Relaxed structures: amorphous Ho0.7Si0.3O1.41N0.16 on 4H-SiC

The learned potential PET-MAD made the insulator by melting and quenching. DFT then relaxed each cell, the stacks only partly.

A periodic stack with two interfaces, and hydrogen caps where the channel is cut (C120H24Ho28N8O66Si132), relaxed in r2SCAN:
378
Lattice="9.2284 5.328 0 -9.2284 5.328 0 0 0 45.9329" pbc="T T T"
Si -1.511 2.641 0.004
Si 6.184 5.367 0.01
Si -3.028 5.341 0.059
Si 0.025 5.322 0.326
C -0.004 7.131 0.545
C -3.066 1.802 0.648
C 0.028 1.786 0.625
C 1.574 4.445 0.605
C 4.641 4.44 0.555
C -7.658 4.466 0.571
C -4.58 4.46 0.633
C -6.11 7.116 0.604
C 3.086 7.127 0.558
C -1.513 9.777 0.621
C -1.499 4.413 0.659
C -3.045 7.12 0.651
Si -3.076 1.779 2.517
Si 0.006 1.77 2.501
Si -7.68 4.45 2.479
Si -4.616 4.445 2.504
Si 1.548 4.434 2.535
Si 4.621 4.439 2.482
Si 7.692 4.441 2.503
Si -6.143 7.1 2.488
Si -3.078 7.113 2.521
Si -0.003 7.116 2.532
Si 3.083 7.113 2.479
Si -1.534 4.424 2.562
C -1.538 0.888 3.142
C 1.538 0.888 3.142
C -6.152 3.552 3.142
C -3.076 3.552 3.142
C 0 3.552 3.142
C 3.076 3.552 3.142
C 6.152 3.552 3.142
C -4.614 6.216 3.142
C -1.538 6.216 3.142
C 1.538 6.216 3.142
C 4.614 6.216 3.142
C 0 8.88 3.142
Si -1.538 0.888 5.036
Si 1.538 0.888 5.036
Si -6.152 3.552 5.036
Si -3.076 3.552 5.036
Si 0 3.552 5.036
Si 3.076 3.552 5.036
Si 6.152 3.552 5.036
Si -4.614 6.216 5.036
Si -1.538 6.216 5.036
Si 1.538 6.216 5.036
Si 4.614 6.216 5.036
Si 0 8.88 5.036
C -3.076 1.776 5.666
C 0 1.776 5.666
C 3.076 1.776 5.666
C -7.69 4.44 5.666
C -4.614 4.44 5.666
C -1.538 4.44 5.666
C 1.538 4.44 5.666
C 4.614 4.44 5.666
C 7.69 4.44 5.666
C -3.076 7.104 5.666
C 0 7.104 5.666
C 3.076 7.104 5.666
Si -3.076 1.776 7.554
Si 0 1.776 7.554
Si 3.076 1.776 7.554
Si -7.69 4.44 7.554
Si -4.614 4.44 7.554
Si -1.538 4.44 7.554
Si 1.538 4.44 7.554
Si 4.614 4.44 7.554
Si 7.69 4.44 7.554
Si -3.076 7.104 7.554
Si 0 7.104 7.554
Si 3.076 7.104 7.554
C 0 0 8.178
C -4.614 2.664 8.178
C -1.538 2.664 8.178
C 1.538 2.664 8.178
C 4.614 2.664 8.178
C -6.152 5.328 8.178
C -3.076 5.328 8.178
C 0 5.328 8.178
C 3.076 5.328 8.178
C 6.152 5.328 8.178
C -1.538 7.992 8.178
C 1.538 7.992 8.178
Si 0 0 10.071
Si -4.614 2.664 10.071
Si -1.538 2.664 10.071
Si 1.538 2.664 10.071
Si 4.614 2.664 10.071
Si -6.152 5.328 10.071
Si -3.076 5.328 10.071
Si 0 5.328 10.071
Si 3.076 5.328 10.071
Si 6.152 5.328 10.071
Si -1.538 7.992 10.071
Si 1.538 7.992 10.071
C -3.076 1.776 10.702
C 0 1.776 10.702
C 3.076 1.776 10.702
C -7.69 4.44 10.702
C -4.614 4.44 10.702
C -1.538 4.44 10.702
C 1.538 4.44 10.702
C 4.614 4.44 10.702
C 7.69 4.44 10.702
C -3.076 7.104 10.702
C 0 7.104 10.702
C 3.076 7.104 10.702
H -3.076 1.776 11.772
H 0 1.776 11.772
H 3.076 1.776 11.772
H -7.69 4.44 11.772
H -4.614 4.44 11.772
H -1.538 4.44 11.772
H 1.538 4.44 11.772
H 4.614 4.44 11.772
H 7.69 4.44 11.772
H -3.076 7.104 11.772
H 0 7.104 11.772
H 3.076 7.104 11.772
H -3.076 1.776 15.632
H 0 1.776 15.632
H 3.076 1.776 15.632
H -7.69 4.44 15.632
H -4.614 4.44 15.632
H -1.538 4.44 15.632
H 1.538 4.44 15.632
H 4.614 4.44 15.632
H 7.69 4.44 15.632
H -3.076 7.104 15.632
H 0 7.104 15.632
H 3.076 7.104 15.632
C -3.076 1.776 16.702
C 0 1.776 16.702
C 3.076 1.776 16.702
C -7.69 4.44 16.702
C -4.614 4.44 16.702
C -1.538 4.44 16.702
C 1.538 4.44 16.702
C 4.614 4.44 16.702
C 7.69 4.44 16.702
C -3.076 7.104 16.702
C 0 7.104 16.702
C 3.076 7.104 16.702
Si 0 0 17.333
Si -4.614 2.664 17.333
Si -1.538 2.664 17.333
Si 1.538 2.664 17.333
Si 4.614 2.664 17.333
Si -6.152 5.328 17.333
Si -3.076 5.328 17.333
Si 0 5.328 17.333
Si 3.076 5.328 17.333
Si 6.152 5.328 17.333
Si -1.538 7.992 17.333
Si 1.538 7.992 17.333
C 0 0 19.227
C -4.614 2.664 19.227
C -1.538 2.664 19.227
C 1.538 2.664 19.227
C 4.614 2.664 19.227
C -6.152 5.328 19.227
C -3.076 5.328 19.227
C 0 5.328 19.227
C 3.076 5.328 19.227
C 6.152 5.328 19.227
C -1.538 7.992 19.227
C 1.538 7.992 19.227
Si -3.076 1.776 19.85
Si 0 1.776 19.85
Si 3.076 1.776 19.85
Si -7.69 4.44 19.85
Si -4.614 4.44 19.85
Si -1.538 4.44 19.85
Si 1.538 4.44 19.85
Si 4.614 4.44 19.85
Si 7.69 4.44 19.85
Si -3.076 7.104 19.85
Si 0 7.104 19.85
Si 3.076 7.104 19.85
C -3.076 1.776 21.738
C 0 1.776 21.738
C 3.076 1.776 21.738
C -7.69 4.44 21.738
C -4.614 4.44 21.738
C -1.538 4.44 21.738
C 1.538 4.44 21.738
C 4.614 4.44 21.738
C 7.69 4.44 21.738
C -3.076 7.104 21.738
C 0 7.104 21.738
C 3.076 7.104 21.738
Si -1.538 0.888 22.369
Si 1.538 0.888 22.369
Si -6.152 3.552 22.369
Si -3.076 3.552 22.369
Si 0 3.552 22.369
Si 3.076 3.552 22.369
Si 6.152 3.552 22.369
Si -4.614 6.216 22.369
Si -1.538 6.216 22.369
Si 1.538 6.216 22.369
Si 4.614 6.216 22.369
Si 0 8.88 22.369
C -1.538 0.888 24.262
C 1.538 0.888 24.262
C -6.152 3.552 24.262
C -3.076 3.552 24.262
C 0 3.552 24.262
C 3.076 3.552 24.262
C 6.152 3.552 24.262
C -4.614 6.216 24.262
C -1.538 6.216 24.262
C 1.538 6.216 24.262
C 4.614 6.216 24.262
C 0 8.88 24.262
Si -0.004 1.77 24.892
Si -4.608 4.426 24.897
Si -1.549 4.447 24.891
Si 1.533 4.434 24.873
Si 4.608 4.453 24.893
Si -6.151 7.097 24.899
Si -3.083 7.099 24.906
Si -0.001 7.108 24.929
Si 3.057 7.106 24.919
Si 6.154 7.101 24.882
Si -1.535 9.76 24.894
Si 1.529 9.756 24.912
C 6.152 7.088 26.747
C -0.03 1.76 26.772
C -4.612 4.377 26.777
C 1.504 4.409 26.752
C -1.578 4.461 26.774
C 4.581 4.481 26.811
C -6.155 7.078 26.803
C -3.121 7.099 26.802
C -0.027 7.098 26.85
C 3.006 7.098 26.836
C -1.545 9.733 26.782
C 1.506 9.747 26.802
Si 1.511 2.614 27.394
Si -1.565 2.69 27.386
Si 4.587 2.701 27.407
Si -6.147 5.254 27.356
Si -0.043 5.31 27.366
Si 2.99 5.329 27.363
Si 6.186 5.334 27.374
Si 9.204 5.314 27.405
Si 4.599 7.903 27.415
Si -3.125 5.316 27.453
Si -1.587 7.961 27.452
Si 1.479 8.009 27.631
O -1.596 2.779 28.988
O 4.62 2.961 29.038
O -6.101 5.102 28.969
O 0.099 5.141 29.02
O 6.328 5.339 29.027
O 4.596 7.671 29.026
N 1.501 2.675 29.133
O 2.711 5.197 29.145
O 9.178 5.347 29.08
O -3.241 5.363 29.1
O -1.709 7.939 29.097
N 1.358 8.047 29.356
Si 1.308 4.234 29.651
Ho -1.595 1.245 30.349
Ho 4.674 4.905 30.306
Ho -7.402 6.128 30.267
Ho -4.545 3.969 30.406
Ho -3.487 7.153 30.428
Ho -0.368 8.758 30.592
Ho 2.104 6.795 30.938
O 1.228 4.528 31.234
O -5.324 5.955 31.265
O 0.067 0.478 31.65
O -2.686 3.704 31.677
O 6.081 5.804 31.738
O 4.54 3.356 31.779
O 3.916 7.625 31.762
O -2.039 8.051 31.833
O 0.387 7.016 32.146
Ho -0.862 4.786 32.269
Ho -3.556 2.164 33.11
Ho -5.644 6.998 33.133
Ho 6.175 3.939 33.262
O -1.008 2.994 33.715
Ho -0.022 0.768 34.025
O 1.72 2.444 34.005
O -4.992 5.168 34.2
N 1.086 9.511 34.176
O 6.818 5.878 34.316
Ho 0.18 7.54 34.295
O -4.136 7.755 34.304
N -1.301 5.526 34.393
O 2.833 4.872 34.686
O 4.214 7.245 34.877
Si -0.983 3.984 35.037
O -1.698 8.448 35.089
Si 1.953 3.562 35.187
Ho -6.336 3.876 35.265
Ho -3.381 6.053 35.286
Si 3.297 6.132 35.705
O -2.369 3.458 35.948
O 1.854 6.948 35.92
N 0.456 3.931 35.977
O -0.389 1.113 36.212
O 2.837 2.822 36.341
Ho 6.705 6.323 36.412
Si -1.903 8.341 36.691
O -3.268 7.521 37.002
N -4.527 4.676 37.147
N 4.128 5.619 37.114
O -7.267 4.919 37.195
O -0.565 7.673 37.348
Ho 1.092 2.035 37.549
Si -3.055 3.888 37.454
O 7.215 4.445 37.478
Ho 0.337 5.59 37.69
Ho 4.318 3.334 37.887
Si -5.868 5.195 38.041
O -1.933 4.867 38.098
O -3.227 2.44 38.212
Ho 0.088 9.674 38.389
O -5.995 6.727 38.52
O 1.339 3.897 38.789
Ho 4.043 6.85 38.978
O -0.153 0.994 39.071
O 1.803 6.857 39.083
O -6.108 4.109 39.311
O -3.71 8.017 39.783
O -0.419 5.968 39.923
Ho -2.642 5.938 40.118
O 4.287 4.978 40.17
Si 0.708 7.063 40.291
O 0.063 8.55 40.403
Ho -1.038 2.28 40.601
Ho 1.835 4.316 40.797
Si 4.884 3.608 40.948
Si -5.929 4.271 40.936
O -2.358 3.978 41.07
O -4.869 5.429 41.288
O 3.943 8.158 41.374
O 0.797 2.677 41.537
O 3.485 3.045 41.571
O 1.436 6.564 41.67
O -7.287 4.643 41.767
O 7.649 6.165 42.059
O 5.958 3.76 42.189
O -2.726 6.594 42.235
Ho 2.375 1.483 42.714
Ho 0.142 9.126 42.68
Ho -3.58 4.337 42.801
Ho 3.05 7.116 43.133
Si -3.04 7.816 43.224
Si -1.529 0.93 43.65
N -0.118 0.099 44.157
O -5.978 5.397 44.226
O 3.07 5.351 44.24
O -4.336 7.831 44.24
O -1.678 8.101 44.185
O 1.418 8.074 44.216
O -1.575 2.484 44.275
O 1.657 2.673 44.3
O -4.563 2.778 44.255
O 6.368 5.528 44.319
O -2.77 5.331 44.434
Si 3.107 5.332 45.847
Si -6.086 5.353 45.833
Si 0.031 0.024 45.871
Si 1.575 2.648 45.883
Si -4.572 2.712 45.898
Si -4.568 7.968 45.89
Si -1.575 8.03 45.896
Si 1.55 8.044 45.876

A periodic stack with two interfaces, and hydrogen caps where the channel is cut (C120H24Ho28N8O66Si132), relaxed in r2SCAN:
378
Lattice="9.2284 5.328 0 -9.2284 5.328 0 0 0 46.4175" pbc="T T T"
Si -1.565 2.622 0.024
Si -6.138 5.328 -0.001
Si -3.081 5.287 0.049
Si 0.004 5.334 0.075
Si 4.613 7.962 0.14
C 4.634 4.411 0.503
C 1.526 9.765 0.513
C 0.013 1.796 0.627
C 3.071 1.784 0.586
C -1.535 4.417 0.609
C -3.041 7.084 0.591
C 0.028 7.115 0.598
C -1.523 9.748 0.564
C -4.622 4.42 0.681
C 1.545 4.451 0.677
C 3.066 7.085 0.666
C 6.145 7.074 0.683
Si 0.005 1.78 2.508
Si 3.076 1.78 2.487
Si -4.617 4.439 2.541
Si -1.538 4.434 2.516
Si 1.543 4.441 2.535
Si 4.621 4.43 2.465
Si -3.068 7.105 2.484
Si 0.006 7.112 2.502
Si 3.068 7.097 2.535
Si 6.153 7.092 2.54
Si -1.537 9.761 2.476
Si 1.532 9.767 2.477
C -1.538 0.888 3.142
C 1.538 0.888 3.142
C -6.152 3.552 3.142
C -3.076 3.552 3.142
C 0 3.552 3.142
C 3.076 3.552 3.142
C 6.152 3.552 3.142
C -4.614 6.216 3.142
C -1.538 6.216 3.142
C 1.538 6.216 3.142
C 4.614 6.216 3.142
C 0 8.88 3.142
Si -1.538 0.888 5.036
Si 1.538 0.888 5.036
Si -6.152 3.552 5.036
Si -3.076 3.552 5.036
Si 0 3.552 5.036
Si 3.076 3.552 5.036
Si 6.152 3.552 5.036
Si -4.614 6.216 5.036
Si -1.538 6.216 5.036
Si 1.538 6.216 5.036
Si 4.614 6.216 5.036
Si 0 8.88 5.036
C -3.076 1.776 5.666
C 0 1.776 5.666
C 3.076 1.776 5.666
C -7.69 4.44 5.666
C -4.614 4.44 5.666
C -1.538 4.44 5.666
C 1.538 4.44 5.666
C 4.614 4.44 5.666
C 7.69 4.44 5.666
C -3.076 7.104 5.666
C 0 7.104 5.666
C 3.076 7.104 5.666
Si -3.076 1.776 7.554
Si 0 1.776 7.554
Si 3.076 1.776 7.554
Si -7.69 4.44 7.554
Si -4.614 4.44 7.554
Si -1.538 4.44 7.554
Si 1.538 4.44 7.554
Si 4.614 4.44 7.554
Si 7.69 4.44 7.554
Si -3.076 7.104 7.554
Si 0 7.104 7.554
Si 3.076 7.104 7.554
C 0 0 8.178
C -4.614 2.664 8.178
C -1.538 2.664 8.178
C 1.538 2.664 8.178
C 4.614 2.664 8.178
C -6.152 5.328 8.178
C -3.076 5.328 8.178
C 0 5.328 8.178
C 3.076 5.328 8.178
C 6.152 5.328 8.178
C -1.538 7.992 8.178
C 1.538 7.992 8.178
Si 0 0 10.071
Si -4.614 2.664 10.071
Si -1.538 2.664 10.071
Si 1.538 2.664 10.071
Si 4.614 2.664 10.071
Si -6.152 5.328 10.071
Si -3.076 5.328 10.071
Si 0 5.328 10.071
Si 3.076 5.328 10.071
Si 6.152 5.328 10.071
Si -1.538 7.992 10.071
Si 1.538 7.992 10.071
C -3.076 1.776 10.702
C 0 1.776 10.702
C 3.076 1.776 10.702
C -7.69 4.44 10.702
C -4.614 4.44 10.702
C -1.538 4.44 10.702
C 1.538 4.44 10.702
C 4.614 4.44 10.702
C 7.69 4.44 10.702
C -3.076 7.104 10.702
C 0 7.104 10.702
C 3.076 7.104 10.702
H -3.076 1.776 11.772
H 0 1.776 11.772
H 3.076 1.776 11.772
H -7.69 4.44 11.772
H -4.614 4.44 11.772
H -1.538 4.44 11.772
H 1.538 4.44 11.772
H 4.614 4.44 11.772
H 7.69 4.44 11.772
H -3.076 7.104 11.772
H 0 7.104 11.772
H 3.076 7.104 11.772
H -3.076 1.776 15.632
H 0 1.776 15.632
H 3.076 1.776 15.632
H -7.69 4.44 15.632
H -4.614 4.44 15.632
H -1.538 4.44 15.632
H 1.538 4.44 15.632
H 4.614 4.44 15.632
H 7.69 4.44 15.632
H -3.076 7.104 15.632
H 0 7.104 15.632
H 3.076 7.104 15.632
C -3.076 1.776 16.702
C 0 1.776 16.702
C 3.076 1.776 16.702
C -7.69 4.44 16.702
C -4.614 4.44 16.702
C -1.538 4.44 16.702
C 1.538 4.44 16.702
C 4.614 4.44 16.702
C 7.69 4.44 16.702
C -3.076 7.104 16.702
C 0 7.104 16.702
C 3.076 7.104 16.702
Si 0 0 17.333
Si -4.614 2.664 17.333
Si -1.538 2.664 17.333
Si 1.538 2.664 17.333
Si 4.614 2.664 17.333
Si -6.152 5.328 17.333
Si -3.076 5.328 17.333
Si 0 5.328 17.333
Si 3.076 5.328 17.333
Si 6.152 5.328 17.333
Si -1.538 7.992 17.333
Si 1.538 7.992 17.333
C 0 0 19.227
C -4.614 2.664 19.227
C -1.538 2.664 19.227
C 1.538 2.664 19.227
C 4.614 2.664 19.227
C -6.152 5.328 19.227
C -3.076 5.328 19.227
C 0 5.328 19.227
C 3.076 5.328 19.227
C 6.152 5.328 19.227
C -1.538 7.992 19.227
C 1.538 7.992 19.227
Si -3.076 1.776 19.85
Si 0 1.776 19.85
Si 3.076 1.776 19.85
Si -7.69 4.44 19.85
Si -4.614 4.44 19.85
Si -1.538 4.44 19.85
Si 1.538 4.44 19.85
Si 4.614 4.44 19.85
Si 7.69 4.44 19.85
Si -3.076 7.104 19.85
Si 0 7.104 19.85
Si 3.076 7.104 19.85
C -3.076 1.776 21.738
C 0 1.776 21.738
C 3.076 1.776 21.738
C -7.69 4.44 21.738
C -4.614 4.44 21.738
C -1.538 4.44 21.738
C 1.538 4.44 21.738
C 4.614 4.44 21.738
C 7.69 4.44 21.738
C -3.076 7.104 21.738
C 0 7.104 21.738
C 3.076 7.104 21.738
Si -1.538 0.888 22.369
Si 1.538 0.888 22.369
Si -6.152 3.552 22.369
Si -3.076 3.552 22.369
Si 0 3.552 22.369
Si 3.076 3.552 22.369
Si 6.152 3.552 22.369
Si -4.614 6.216 22.369
Si -1.538 6.216 22.369
Si 1.538 6.216 22.369
Si 4.614 6.216 22.369
Si 0 8.88 22.369
C -1.538 0.888 24.262
C 1.538 0.888 24.262
C -6.152 3.552 24.262
C -3.076 3.552 24.262
C 0 3.552 24.262
C 3.076 3.552 24.262
C 6.152 3.552 24.262
C -4.614 6.216 24.262
C -1.538 6.216 24.262
C 1.538 6.216 24.262
C 4.614 6.216 24.262
C 0 8.88 24.262
Si -1.545 4.434 24.848
Si -0.011 1.77 24.91
Si 3.074 1.783 24.896
Si -7.687 4.441 24.909
Si -4.615 4.435 24.892
Si 1.548 4.44 24.877
Si 4.619 4.446 24.915
Si 7.688 4.447 24.926
Si -3.075 7.107 24.858
Si -0.005 7.107 24.855
Si 3.085 7.099 24.927
Si 6.142 7.104 24.937
C -1.554 4.438 26.712
C -3.074 7.119 26.728
C -0.026 7.105 26.716
C -0.035 1.769 26.825
C 3.069 1.804 26.81
C -7.675 4.446 26.807
C 1.549 4.443 26.751
C -4.611 4.455 26.785
C 4.627 4.452 26.822
C 3.086 7.09 26.833
C -3.108 1.794 26.887
C 7.686 4.458 26.861
Si 0.005 5.328 27.232
Si -3.071 5.353 27.33
Si -1.567 2.695 27.397
Si 1.497 2.681 27.41
Si 4.634 2.682 27.367
Si -6.131 5.353 27.379
Si -1.533 7.996 27.354
Si 1.52 7.958 27.392
Si 3.079 5.304 27.493
Si 0.02 10.643 27.507
Si -4.666 2.711 27.556
Si 6.132 5.342 27.56
O -0.111 5.162 28.879
O 1.312 7.799 28.949
O 1.364 2.682 29.026
O -5.965 5.438 29.045
O -4.303 7.908 29.022
O -1.686 3.017 29.11
O 3.051 5.09 29.107
O -9.111 5.261 29.142
N -2.845 5.508 29.09
O -1.651 7.91 29.067
O 6.068 5.414 29.204
N -4.709 2.939 29.282
Si -1.493 4.611 29.629
Si -3.007 7.115 29.678
Si -5.484 4.2 30.084
Ho 1.466 4.45 30.409
Ho 0.186 8.569 30.518
Ho 1.508 1.066 30.556
Ho 6.011 7.143 30.585
O 2.275 9.315 30.78
O -1.001 4.82 31.107
O 2.921 2.731 31.202
Ho 4.714 3.977 31.183
O -3.161 7.419 31.237
O -4.788 4.763 31.467
O 0.883 6.795 31.639
O 0.456 2.512 31.858
O 2.952 5.266 32.045
O 0.343 10.23 32.067
O -2.276 2.699 32.291
O 6.128 5.416 32.252
Si 1.825 6.202 32.804
Ho -1.03 1.057 32.902
Ho -6.671 4.083 32.93
Ho -4.253 6.263 33.072
Ho 2.164 2.995 33.248
Ho -1.089 4.327 33.191
O 4.449 3.178 33.4
O -6.668 6.223 33.611
O 1.038 5.061 33.7
O 2.366 7.37 33.793
O -2.373 5.859 33.976
O -4.982 4.389 34.349
O -0.013 2.513 34.434
Ho 5.426 4.826 34.522
O -2.098 1.225 35.165
Si -0.628 1.716 35.713
Ho -6.465 5.491 35.769
O -0.25 8.018 35.849
Ho -4.326 2.809 35.948
O -2.808 8.957 35.86
O 4.226 5.978 35.95
Ho -2.236 6.772 36.021
Ho 1.427 6.817 35.992
O 0.281 0.472 36.199
O -0.304 5.325 36.393
O -4.614 6.605 36.369
O 2.822 8.768 36.438
O -2.694 4.383 36.879
O -0.597 2.736 37.018
Ho -1.147 9.423 37.212
Si -1.13 4.308 37.314
Si -5.135 6.822 37.937
N -6.627 6.012 37.981
O 5.184 7.607 38.025
O 1.637 6.95 38.114
O -1.76 7.449 38.15
Ho 4.64 5.527 38.223
O 4.148 3.087 38.381
Ho 1.04 2.112 38.568
Ho 2.273 9.034 38.57
O -0.972 4.5 38.922
O 6.559 4.71 39.019
O -4.117 6.066 38.998
O 0.188 9.236 39.061
Ho -3.468 4.013 39.291
Ho -0.104 6.91 39.449
Ho -3.255 7.911 39.857
O -0.311 1.454 39.989
O 1.564 3.448 40.057
O 3.605 6.06 40.139
O -5.507 3.381 40.172
Ho 8.131 4.915 40.587
Si 3.166 7.418 41.018
O -2.526 3.86 41.147
O 1.515 7.458 41.097
Ho -0.446 3.288 41.221
Ho 2.956 4.35 41.305
N -1.432 7.676 41.348
O 4.918 3.505 41.523
N 1.023 4.774 42.503
O -1.529 1.974 42.608
O -4.372 5.456 42.638
N 3.825 7.325 42.561
O 7.751 4.907 42.73
Ho 0.066 7.064 42.896
Ho -3.419 3.428 43.06
Ho -2.914 8.665 43.173
Si -1.489 0.86 43.857
Si 1.406 4.562 44.111
Si -4.594 6.029 44.099
Si 3.237 7.063 44.093
N -4.466 7.65 44.584
O -0.166 0.318 44.739
N 2.87 5.438 44.652
O 6.361 5.41 44.688
O 1.809 7.85 44.65
O -1.339 7.86 44.654
O -1.764 2.416 44.84
O 1.5 3.051 44.779
O -3.27 5.149 44.823
O -5.935 5.343 44.793
O 0.112 5.345 44.84
O 4.488 7.803 44.91
Si -0.019 0.052 46.35
Si -4.584 7.924 46.27
Si -1.494 7.956 46.296
Si 1.536 2.707 46.411
Si 3.071 5.313 46.408
Si 6.183 5.332 46.358
Si 1.573 7.972 46.358
